Relaxed structures from a DFT study of a Ga dangling bond (backed by three N) near the interface of Si3N4 on the polar faces of GaN

They can include metastable forms and reference structures, such as a clean host or a free molecule. Learned potentials proposed many of the starting structures, and made any amorphous part.

A periodic cell (Ga150H41N292Si100, charge -1), relaxed in HSE06:
583
Lattice="11.0371 11.4701 0 -11.9201 11.4701 0 -0.2932 -0.2245 23.9293" pbc="T T T"
H -4.222 10.296 0.018
H 7.254 10.302 0.025
N -1.758 12.7 0.442
N 9.718 12.702 0.45
N 0.027 6.631 0.538
N -0.413 18.098 0.54
N -2.297 4.407 0.685
N -2.738 15.871 0.678
N 0.761 3.568 0.835
N 2.166 8.857 0.838
N -0.94 9.636 0.79
N -7.174 11.087 0.773
N 4.304 11.086 0.775
N -4.925 13.433 0.814
N 6.553 13.436 0.818
N -8.08 14.186 0.831
N 3.397 14.183 0.836
N 0.321 15.035 0.832
N -5.785 16.448 0.752
N 5.689 16.452 0.762
N 1.724 20.329 0.84
N -1.381 21.107 0.794
N 3.056 5.776 0.882
N -3.174 7.359 0.928
N -6.214 8.08 0.901
N 5.267 8.077 0.898
N -10.235 11.904 0.862
N 1.245 11.901 0.861
N 2.614 17.247 0.886
N -3.613 18.827 0.929
N -4.06 10.402 1.007
N 7.419 10.402 1.013
Ga -2.247 10.973 1.32
Ga 9.232 10.973 1.325
Ga -3.18 13.967 1.252
Ga 8.298 13.971 1.257
Ga 0.404 1.683 1.363
Ga -0.528 4.877 1.416
Ga 4.756 6.257 1.412
Ga 1.779 7.028 1.366
Ga -1.345 7.841 1.353
Ga 0.84 10.182 1.396
Ga -5.39 11.739 1.447
Ga 6.088 11.74 1.45
Ga -0.039 13.15 1.36
Ga -6.228 14.642 1.406
Ga 5.249 14.644 1.409
Ga -0.971 16.343 1.411
Ga 4.312 17.733 1.419
Ga 1.338 18.501 1.369
Ga -1.784 19.31 1.354
Ga 0.4 21.654 1.4
Ga 2.583 4.082 1.465
Ga -3.634 5.564 1.458
Ga -7.562 9.34 1.496
Ga 3.918 9.336 1.495
Ga -8.542 12.374 1.45
Ga 2.935 12.37 1.454
Ga 2.14 15.553 1.465
Ga -4.074 17.029 1.453
Ga -4.479 8.616 1.564
Ga 7.001 8.613 1.564
N 0.356 1.744 3.341
N -0.511 4.834 3.338
N -1.372 7.847 3.314
N -2.258 10.939 3.299
N 9.222 10.939 3.304
N -0.086 13.213 3.337
N -3.121 13.975 3.27
N 8.358 13.976 3.274
N -0.953 16.304 3.334
N -1.813 19.318 3.316
N 2.571 4 3.408
N -3.603 5.551 3.379
N 4.818 6.315 3.384
N 1.691 7.089 3.353
N -7.568 9.366 3.415
N 3.91 9.363 3.413
N 0.815 10.123 3.367
N -5.386 11.666 3.401
N 6.092 11.665 3.403
N -8.442 12.419 3.403
N 3.036 12.418 3.405
N -6.266 14.732 3.367
N 5.213 14.733 3.37
N 2.128 15.471 3.408
N -4.044 17.019 3.375
N 4.375 17.789 3.388
N 1.25 18.563 3.355
N 0.374 21.595 3.371
N -4.475 8.614 3.467
N 7.004 8.612 3.466
Ga 0.804 3.511 4.003
Ga -2.266 4.27 3.984
Ga 3.026 5.805 3.981
Ga -0.052 6.602 4.02
Ga -3.127 7.337 4.021
Ga 2.122 8.861 4.025
Ga -0.949 9.648 3.981
Ga -4.023 10.43 4.013
Ga 7.457 10.427 4.012
Ga -10.234 11.924 3.991
Ga 1.241 11.922 3.987
Ga -1.828 12.708 3.995
Ga 9.653 12.709 3.999
Ga -4.907 13.466 3.959
Ga 6.572 13.467 3.958
Ga -8.017 14.204 4.032
Ga 3.46 14.205 4.03
Ga 0.361 14.98 3.999
Ga -2.708 15.738 3.982
Ga -5.816 16.498 4.022
Ga 5.662 16.501 4.022
Ga 2.583 17.277 3.981
Ga -0.493 18.071 4.019
Ga -3.568 18.803 4.019
Ga 1.682 20.334 4.029
Ga -1.387 21.118 3.985
Ga -6.249 8.086 4.063
Ga 5.23 8.081 4.06
Ga -7.133 11.16 4.061
Ga 4.345 11.156 4.059
N -2.262 4.276 5.934
N 3.024 5.803 5.947
N -0.95 9.648 5.938
N -4.911 13.458 5.93
N 6.569 13.457 5.93
N -2.703 15.745 5.932
N 2.582 17.276 5.947
N -1.387 21.119 5.943
N -1.381 1.224 5.962
N 0.812 3.51 5.958
N -5.361 5.034 5.963
N -0.066 6.583 5.964
N -3.134 7.346 5.96
N -6.25 8.098 5.995
N 5.229 8.094 5.992
N -9.346 8.878 5.977
N 2.131 8.874 5.972
N -4.023 10.417 5.962
N 7.457 10.413 5.962
N -7.132 11.162 6.003
N 4.345 11.158 6
N -10.227 11.929 5.964
N 1.248 11.927 5.96
N -1.825 12.694 5.956
N -8.015 14.212 5.98
N 3.463 14.213 5.978
N 0.369 14.981 5.953
N -5.802 16.501 5.962
N -0.505 18.053 5.964
N -3.574 18.813 5.958
Ga 0.387 1.73 6.634
Ga -2.713 2.493 6.588
Ga 2.582 4.021 6.608
Ga -0.497 4.789 6.595
Ga -3.592 5.555 6.567
Ga -6.693 6.302 6.602
Ga 4.787 6.296 6.603
Ga 1.714 7.083 6.596
Ga -1.374 7.88 6.608
Ga -4.473 8.629 6.585
Ga 7.006 8.622 6.581
Ga -7.58 9.376 6.623
Ga 3.896 9.369 6.615
Ga -10.665 10.156 6.633
Ga 0.808 10.151 6.625
Ga -2.263 10.913 6.618
Ga 9.219 10.911 6.616
Ga -5.358 11.682 6.611
Ga 6.12 11.678 6.601
Ga -8.469 12.436 6.635
Ga 3.006 12.435 6.623
Ga -0.061 13.202 6.627
Ga -3.156 13.963 6.591
Ga -6.244 14.711 6.602
Ga 5.235 14.714 6.593
Ga 2.137 15.495 6.601
Ga -0.939 16.259 6.594
Ga -4.034 17.021 6.569
Ga 1.274 18.557 6.597
Ga -1.815 19.348 6.606
N -2.716 2.497 8.539
N -0.485 4.791 8.544
N -3.596 5.567 8.502
N -6.687 6.291 8.547
N 4.791 6.286 8.548
N 1.719 7.086 8.536
N -4.48 8.633 8.525
N 6.999 8.625 8.523
N -3.156 13.969 8.538
N -6.251 14.705 8.55
N 5.23 14.707 8.542
N -0.924 16.263 8.543
N -4.038 17.035 8.502
N 1.28 18.562 8.537
N 0.398 1.724 8.607
N 2.583 4.014 8.564
N -1.368 7.908 8.555
N -7.582 9.363 8.56
N 3.894 9.354 8.552
N 0.816 10.148 8.594
N -10.656 10.157 8.605
N -2.264 10.911 8.573
N 9.216 10.909 8.575
N -5.369 11.67 8.568
N 6.109 11.663 8.561
N -8.467 12.436 8.586
N 3.008 12.435 8.575
N -0.049 13.199 8.596
N 2.14 15.491 8.557
N -1.809 19.376 8.553
Ga -2.272 4.302 9.132
Ga -0.054 6.603 9.142
Ga -3.143 7.359 9.126
Ga -6.241 8.086 9.147
Ga 5.236 8.078 9.145
Ga -2.711 15.77 9.134
Ga -0.492 18.073 9.142
Ga -3.583 18.821 9.128
Ga -1.386 1.228 9.198
Ga 0.837 3.515 9.245
Ga -5.348 5.019 9.159
Ga 3.016 5.797 9.203
Ga -9.34 8.863 9.23
Ga 2.133 8.858 9.224
Ga -4.034 10.406 9.208
Ga 7.446 10.394 9.192
Ga -7.152 11.148 9.207
Ga 4.321 11.138 9.178
Ga -1.832 12.698 9.207
Ga 6.555 13.448 9.189
Ga -4.92 13.454 9.209
Ga -8.017 14.213 9.246
Ga 3.459 14.221 9.214
Ga 0.395 14.985 9.245
Ga -5.789 16.482 9.168
Ga 2.575 17.273 9.202
Ga -0.936 9.687 9.301
Ga -10.192 11.918 9.318
Ga 1.267 11.912 9.284
Ga -1.369 21.151 9.29
N -3.135 7.379 11.037
N -3.571 18.845 11.04
N -1.412 1.242 11.136
N -2.28 4.339 11.054
N -5.333 4.981 11.108
N 3.006 5.802 11.145
N -0.061 6.635 11.06
N -6.231 8.043 11.079
N 5.249 8.041 11.079
N -7.187 11.092 11.136
N 4.284 11.085 11.113
N -1.846 12.711 11.136
N -2.712 15.814 11.052
N -5.771 16.451 11.112
N 2.569 17.275 11.145
N -0.495 18.11 11.058
N 0.825 3.53 11.235
N -9.329 8.837 11.185
N 2.147 8.829 11.179
N -4.048 10.4 11.169
N 7.432 10.389 11.161
N -4.908 13.44 11.166
N 6.555 13.427 11.155
N -8.02 14.22 11.193
N 3.462 14.224 11.167
N 0.396 15.002 11.238
N -0.929 9.75 11.327
N -10.176 11.908 11.307
N 1.285 11.895 11.26
N -1.362 21.215 11.319
Ga -2.702 2.563 11.697
Ga -0.518 4.869 11.654
Ga -3.606 5.628 11.72
Ga 4.802 6.239 11.709
Ga -6.675 6.251 11.71
Ga -1.39 7.904 11.734
Ga -4.48 8.595 11.713
Ga 7.001 8.578 11.71
Ga 6.038 11.622 11.717
Ga -3.126 14.036 11.724
Ga -0.954 16.341 11.657
Ga -4.043 17.085 11.725
Ga -1.825 19.366 11.737
Ga 1.674 7.048 11.818
Ga -7.54 9.285 11.752
Ga 3.932 9.272 11.751
Ga -5.43 11.638 11.751
Ga -6.24 14.682 11.823
Ga 5.231 14.685 11.773
Ga 1.238 18.526 11.819
Ga 0.358 1.715 11.854
Ga 2.607 4.046 11.92
Ga -2.367 11.021 11.934
Ga 9.13 10.999 11.863
Ga 3.054 12.43 11.857
Ga -0.086 13.182 11.852
Ga 2.173 15.524 11.921
Ga -10.544 10.11 12.018
Ga 0.925 10.102 12.007
Ga -8.403 12.438 12.007
H 0.183 1.53 13.394
H 3.333 12.59 13.444
H -0.177 12.982 13.395
N 5.662 11.466 13.549
N -2.853 14.427 13.548
N -2.542 2.946 13.551
N -0.688 5.193 13.585
N -3.396 5.766 13.633
N -6.455 6.091 13.603
N 5.008 6.075 13.603
N -1.492 7.808 13.627
N -4.507 8.244 13.583
N 6.982 8.26 13.598
N -5.84 11.575 13.583
N -1.101 16.695 13.58
N -3.815 17.238 13.635
N -1.922 19.298 13.635
N 1.389 7.126 13.739
N -7.427 8.676 13.744
N 4.06 8.657 13.741
N 0.965 18.607 13.739
N 2.919 4.28 13.796
N -6.471 14.536 13.836
N 2.547 15.741 13.792
N -2.921 11.499 13.905
N 8.575 11.465 13.936
N 5.152 14.59 13.864
H -0.025 4.529 14.011
N -9.937 9.816 13.973
N 1.578 9.806 13.956
H -0.43 16.032 14
Si -2.327 4.568 14.078
Si -3.09 7.414 14.147
H -7.202 9.597 14.147
H 4.268 9.589 14.127
H 6.126 14.826 14.08
Si -2.733 16.042 14.079
Si -5.988 7.602 14.193
Si 5.495 7.577 14.192
Si -7.121 12.578 14.165
Si -3.513 18.874 14.152
Si -0.231 6.831 14.262
H -5.533 14.48 14.255
Si -7.37 16.069 14.334
Si -0.654 18.316 14.264
Si 4.143 16.107 14.357
H 0.424 2.645 14.469
Si 2.383 8.325 14.478
H -2.246 10.957 14.474
H 9.308 10.966 14.488
H 0.057 14.148 14.452
Si 1.938 19.816 14.486
Si 6.954 11.169 14.622
Si 5.156 12.793 14.578
Si -4.584 11.444 14.723
Si 8.381 13.182 14.711
Si -2.99 13.218 14.759
N 0.166 14.913 15.12
N 0.523 3.397 15.154
Si 2.148 3.904 15.26
Si -10.628 10.583 15.265
Si 0.916 10.586 15.255
N 6.807 12.832 15.285
Si 1.778 15.393 15.262
N -10.489 12.266 15.516
N 1.124 12.259 15.512
N -4.452 12.941 15.472
N -2.287 4.322 15.745
N -0.779 10.648 15.682
N -2.641 15.81 15.742
N -1.294 22.082 15.702
N -3.028 7.89 15.845
N -7.469 11.813 15.819
N -8.624 14.162 15.826
N 2.957 14.205 15.844
N -1.415 1.832 15.923
N 5.697 7.625 15.904
N -5.799 7.66 15.902
N -4.983 10.213 15.863
N 6.591 10.159 15.927
N 4.228 11.919 15.909
N -1.687 13.337 15.915
N -3.448 19.313 15.861
N -0.409 6.78 16.011
N -0.812 18.271 16.019
N -7.241 16.247 16.068
N 4.287 16.292 16.092
Si -0.883 3.454 16.175
N -8.686 8.049 16.175
N 2.81 8.026 16.166
Si -1.228 14.953 16.161
Si -0.163 0.777 16.295
Si -0.483 12.266 16.295
Si -9.007 12.617 16.306
Si 2.607 12.644 16.283
H -2.444 5.111 16.355
N 1.935 5.242 16.404
Si -4.469 8.649 16.393
Si 7.038 8.57 16.436
H -2.835 16.574 16.37
N 1.539 16.735 16.401
Si -1.697 7.589 16.886
Si -7.11 7.935 16.905
Si 4.378 7.904 16.894
N -10.213 10.029 16.906
N 1.302 10.008 16.894
Si 5.277 10.847 16.92
Si -6.283 10.864 16.861
H -5.568 13.436 16.948
Si -7.422 14.746 16.935
Si -2.11 19.042 16.901
Si 4.113 14.802 16.985
Si 0.479 5.746 17.149
H 5.977 13.496 17.063
Si 3.444 5.357 17.19
Si 3.029 16.857 17.205
Si 0.08 17.233 17.153
Si -0.35 10.183 17.294
Si -0.826 21.653 17.318
N -7.256 9.571 17.547
N 4.254 9.554 17.524
N -0.427 4.207 17.615
Si 2.52 9.145 17.596
Si -8.983 9.164 17.599
N -6.297 13.716 17.638
N -0.803 15.697 17.616
N 5.259 13.809 17.721
H -4.681 6.042 17.833
H -5.104 17.513 17.84
N -1.177 8.907 17.931
N 2.161 12.828 17.926
N -0.181 0.298 18.015
N -0.549 11.761 18.017
N -9.396 12.815 17.95
N -1.626 20.366 17.959
N -2.093 6.433 18.078
N 4.062 6.668 18.088
N -4.404 8.778 18.122
N -5.113 11.559 18.146
N -2.513 17.889 18.091
N 3.631 18.165 18.102
N 3.49 3.962 18.178
N 7.083 8.754 18.152
N 6.407 11.574 18.177
N 3.077 15.467 18.204
H 1.59 12.096 18.322
H -9.936 12.081 18.38
H -3.08 13.595 18.5
N 0.593 6.742 18.582
N 0.169 18.218 18.595
H 8.292 13.61 18.681
Si -3.561 5.991 18.786
Si -3.985 17.451 18.795
Si 7.365 10.343 18.881
Si -4.128 10.363 18.85
Si -9.273 14.194 18.944
Si 2.245 14.197 18.939
Si -1.84 15.357 19.034
N -1.841 2.203 19.138
Si -1.424 3.886 19.055
Si -6.026 12.722 19.099
N -2.25 13.672 19.085
Si 5.467 12.737 19.153
N -3.129 4.428 19.337
N -9.379 8.846 19.339
N 2.111 8.833 19.331
N -3.555 15.886 19.331
Si -0.925 6.516 19.362
Si -1.547 12.148 19.404
Si 9.905 12.145 19.437
Si -1.347 17.975 19.375
N -2.51 10.676 19.479
N 8.967 10.657 19.521
Si -1.381 9.299 19.625
Si -4.983 8.133 19.688
Si 6.498 8.107 19.713
Si -1.818 20.755 19.656
Si 4.27 6.263 19.81
Si 3.838 17.749 19.822
Si 1.595 7.255 19.93
N -6.958 11.402 19.946
Si 1.164 18.735 19.943
N 1.271 3.027 19.969
N 4.54 11.394 19.954
N 0.874 14.499 19.967
N -0.561 4.983 20.075
N -8.148 13.768 20.141
N 3.381 13.753 20.124
N -0.985 16.44 20.078
N -3.99 6.867 20.231
N -6.499 16.366 20.163
N 4.986 16.368 20.183
N -4.422 18.317 20.246
N 2.555 5.848 20.261
N -1.59 7.775 20.31
N -6.584 7.927 20.262
N 4.889 7.91 20.259
N 6.633 9.735 20.317
N -4.843 9.756 20.299
N -5.546 13.942 20.306
N 2.127 17.33 20.274
N -2.023 19.227 20.327
Si -4.37 4.044 20.436
N 5.96 13.945 20.366
Si -4.809 15.492 20.413
N -9.792 11.782 20.518
N 1.699 11.782 20.502
Si 1.109 4.655 20.609
N -0.031 9.884 20.579
Si -9.765 10.057 20.583
Si 1.715 10.055 20.566
Si 0.69 16.125 20.611
N -0.475 21.351 20.604
Si -7.034 14.826 20.734
Si -6.7 9.744 20.786
Si 4.781 9.727 20.796
Si -8.156 12.201 20.798
Si 3.333 12.191 20.799
Si 4.458 14.826 20.759
Si 0.692 13.067 21.045
N -0.496 0.928 21.149
Si 1.123 1.598 21.058
H -0.385 10.699 21.092
N -0.931 12.407 21.127
H -0.831 22.165 21.116
Si -2.798 7.373 21.456
N 0.689 7.357 21.544
H 0.144 8.217 21.488
Si -3.232 18.826 21.469
H -0.289 19.686 21.508
N 0.255 18.825 21.556
N -8.34 9.88 21.67
N 3.139 9.881 21.662
Si -4.221 10.09 21.898
Si 7.259 10.077 21.913
N -3.548 11.744 22.149
N -4.117 4.3 22.175
N 7.925 11.735 22.162
N -4.554 15.741 22.156
N 0.762 4.828 22.32
N -3.287 8.74 22.314
N 8.194 8.726 22.323
N 0.334 16.293 22.321
N -1.943 6.027 22.359
N -5.948 10.148 22.388
N 5.528 10.134 22.399
N -7.394 15.091 22.402
N 4.077 15.094 22.417
N -2.379 17.482 22.363
Si -1.677 1.251 22.512
N 1.672 2.302 22.539
N -1.362 3.028 22.529
H -4.348 12.283 22.496
H 7.121 12.274 22.499
N -7.85 12.401 22.474
N 3.633 12.399 22.475
Si -2.111 12.72 22.497
N 1.234 13.763 22.535
N -1.795 14.494 22.523
H -5.995 6.113 22.566
H 5.509 6.104 22.553
Si -0.177 6.234 22.638
Si -0.611 17.696 22.642
Si -2.512 4.395 22.838
Si -2.952 15.851 22.829
Si -7.425 10.822 22.949
Si -6.126 16.174 22.927
Si 5.343 16.186 22.94
Si 0.375 3.35 23.043
Si 4.052 10.819 22.953
Si -8.491 13.872 23.037
Si 2.985 13.867 23.044
Si -0.061 14.815 23.039
H 1.928 8.634 23.747
H -1.302 9.396 23.701
H 1.486 20.107 23.75
H -1.741 20.868 23.705
H -3.516 7.293 23.848
H -6.467 7.91 23.813
H 5.015 7.909 23.811
H -3.955 18.766 23.85
